Relaxed structures: ZrPt6Ag

Biaxial strain was applied to ZrPt6Ag in the (001) plane. Positive strain is tensile. The atoms and the rest of the lattice relaxed, so that the only stress is the imposed one.

ZrPt6Ag (P4/mmm), relaxed in MS-PBEl (VASP):
{"group": "P4/mmm", "cell": {"a": 3.967, "c": 7.942}, "sites": [["Ag", "1b", 0, 0, 0.5], ["Pt", "1c", 0.5, 0.5, 0], ["Pt", "1d", 0.5, 0.5, 0.5], ["Pt", "4i", 0, 0.5, 0.2488], ["Zr", "1a", 0, 0, 0]]}

ZrPt6Ag (P4/mmm), -2.4% biaxial strain in the (001) plane, relaxed in r2SCAN (VASP):
{"group": "P4/mmm", "cell": {"a": 3.903, "c": 8.232}, "sites": [["Ag", "1b", 0, 0, 0.5], ["Pt", "1c", 0.5, 0.5, 0], ["Pt", "1d", 0.5, 0.5, 0.5], ["Pt", "4i", 0, 0.5, 0.2475], ["Zr", "1a", 0, 0, 0]]}

ZrPt6Ag (P4/mmm), -2.4% biaxial strain in the (001) plane, relaxed in PBEsol (VASP):
{"group": "P4/mmm", "cell": {"a": 3.871, "c": 8.17}, "sites": [["Ag", "1b", 0, 0, 0.5], ["Pt", "1c", 0.5, 0.5, 0], ["Pt", "1d", 0.5, 0.5, 0.5], ["Pt", "4i", 0, 0.5, 0.2481], ["Zr", "1a", 0, 0, 0]]}

ZrPt6Ag (P4/mmm), -2.4% biaxial strain in the (001) plane, relaxed in MS-PBEl (VASP):
{"group": "P4/mmm", "cell": {"a": 3.872, "c": 8.164}, "sites": [["Ag", "1b", 0, 0, 0.5], ["Pt", "1c", 0.5, 0.5, 0], ["Pt", "1d", 0.5, 0.5, 0.5], ["Pt", "4i", 0, 0.5, 0.2483], ["Zr", "1a", 0, 0, 0]]}

ZrPt6Ag (P4/mmm), -1.2% biaxial strain in the (001) plane, relaxed in r2SCAN (VASP):
{"group": "P4/mmm", "cell": {"a": 3.951, "c": 8.117}, "sites": [["Ag", "1b", 0, 0, 0.5], ["Pt", "1c", 0.5, 0.5, 0], ["Pt", "1d", 0.5, 0.5, 0.5], ["Pt", "4i", 0, 0.5, 0.2476], ["Zr", "1a", 0, 0, 0]]}

ZrPt6Ag (P4/mmm), -1.2% biaxial strain in the (001) plane, relaxed in PBEsol (VASP):
{"group": "P4/mmm", "cell": {"a": 3.918, "c": 8.059}, "sites": [["Ag", "1b", 0, 0, 0.5], ["Pt", "1c", 0.5, 0.5, 0], ["Pt", "1d", 0.5, 0.5, 0.5], ["Pt", "4i", 0, 0.5, 0.2482], ["Zr", "1a", 0, 0, 0]]}

ZrPt6Ag (P4/mmm), -1.2% biaxial strain in the (001) plane, relaxed in MS-PBEl (VASP):
{"group": "P4/mmm", "cell": {"a": 3.92, "c": 8.055}, "sites": [["Ag", "1b", 0, 0, 0.5], ["Pt", "1c", 0.5, 0.5, 0], ["Pt", "1d", 0.5, 0.5, 0.5], ["Pt", "4i", 0, 0.5, 0.2485], ["Zr", "1a", 0, 0, 0]]}

ZrPt6Ag (P4/mmm), +1.2% biaxial strain in the (001) plane, relaxed in r2SCAN (VASP):
{"group": "P4/mmm", "cell": {"a": 4.047, "c": 7.878}, "sites": [["Ag", "1b", 0, 0, 0.5], ["Pt", "1c", 0.5, 0.5, 0], ["Pt", "1d", 0.5, 0.5, 0.5], ["Pt", "4i", 0, 0.5, 0.2481], ["Zr", "1a", 0, 0, 0]]}

ZrPt6Ag (P4/mmm), +1.2% biaxial strain in the (001) plane, relaxed in PBEsol (VASP):
{"group": "P4/mmm", "cell": {"a": 4.014, "c": 7.824}, "sites": [["Ag", "1b", 0, 0, 0.5], ["Pt", "1c", 0.5, 0.5, 0], ["Pt", "1d", 0.5, 0.5, 0.5], ["Pt", "4i", 0, 0.5, 0.2488], ["Zr", "1a", 0, 0, 0]]}

ZrPt6Ag (P4/mmm), +1.2% biaxial strain in the (001) plane, relaxed in MS-PBEl (VASP):
{"group": "P4/mmm", "cell": {"a": 4.015, "c": 7.825}, "sites": [["Ag", "1b", 0, 0, 0.5], ["Pt", "1c", 0.5, 0.5, 0], ["Pt", "1d", 0.5, 0.5, 0.5], ["Pt", "4i", 0, 0.5, 0.2492], ["Zr", "1a", 0, 0, 0]]}

ZrPt6Ag (P4/mmm), +2.4% biaxial strain in the (001) plane, relaxed in r2SCAN (VASP):
{"group": "P4/mmm", "cell": {"a": 4.095, "c": 7.757}, "sites": [["Ag", "1b", 0, 0, 0.5], ["Pt", "1c", 0.5, 0.5, 0], ["Pt", "1d", 0.5, 0.5, 0.5], ["Pt", "4i", 0, 0.5, 0.2484], ["Zr", "1a", 0, 0, 0]]}

ZrPt6Ag (P4/mmm), +2.4% biaxial strain in the (001) plane, relaxed in PBEsol (VASP):
{"group": "P4/mmm", "cell": {"a": 4.061, "c": 7.705}, "sites": [["Ag", "1b", 0, 0, 0.5], ["Pt", "1c", 0.5, 0.5, 0], ["Pt", "1d", 0.5, 0.5, 0.5], ["Pt", "4i", 0, 0.5, 0.2491], ["Zr", "1a", 0, 0, 0]]}

ZrPt6Ag (P4/mmm), +2.4% biaxial strain in the (001) plane, relaxed in MS-PBEl (VASP):
{"group": "P4/mmm", "cell": {"a": 4.063, "c": 7.711}, "sites": [["Ag", "1b", 0, 0, 0.5], ["Pt", "1c", 0.5, 0.5, 0], ["Pt", "1d", 0.5, 0.5, 0.5], ["Pt", "4i", 0, 0.5, 0.2495], ["Zr", "1a", 0, 0, 0]]}

ZrPt6Ag (P4/mmm), +2.4% biaxial strain in the (001) plane, other dimensions held, relaxed in r2SCAN (VASP):
{"group": "P4/mmm", "cell": {"a": 4.095, "c": 7.997}, "sites": [["Ag", "1b", 0, 0, 0.5], ["Pt", "1c", 0.5, 0.5, 0], ["Pt", "1d", 0.5, 0.5, 0.5], ["Pt", "4i", 0, 0.5, 0.2468], ["Zr", "1a", 0, 0, 0]]}

ZrPt6Ag (P4/mmm), +2.4% biaxial strain in the (001) plane, other dimensions held, relaxed in PBEsol (VASP):
{"group": "P4/mmm", "cell": {"a": 4.061, "c": 7.941}, "sites": [["Ag", "1b", 0, 0, 0.5], ["Pt", "1c", 0.5, 0.5, 0], ["Pt", "1d", 0.5, 0.5, 0.5], ["Pt", "4i", 0, 0.5, 0.2477], ["Zr", "1a", 0, 0, 0]]}

ZrPt6Ag (P4/mmm), +2.4% biaxial strain in the (001) plane, other dimensions held, relaxed in MS-PBEl (VASP):
{"group": "P4/mmm", "cell": {"a": 4.063, "c": 7.942}, "sites": [["Ag", "1b", 0, 0, 0.5], ["Pt", "1c", 0.5, 0.5, 0], ["Pt", "1d", 0.5, 0.5, 0.5], ["Pt", "4i", 0, 0.5, 0.2481], ["Zr", "1a", 0, 0, 0]]}
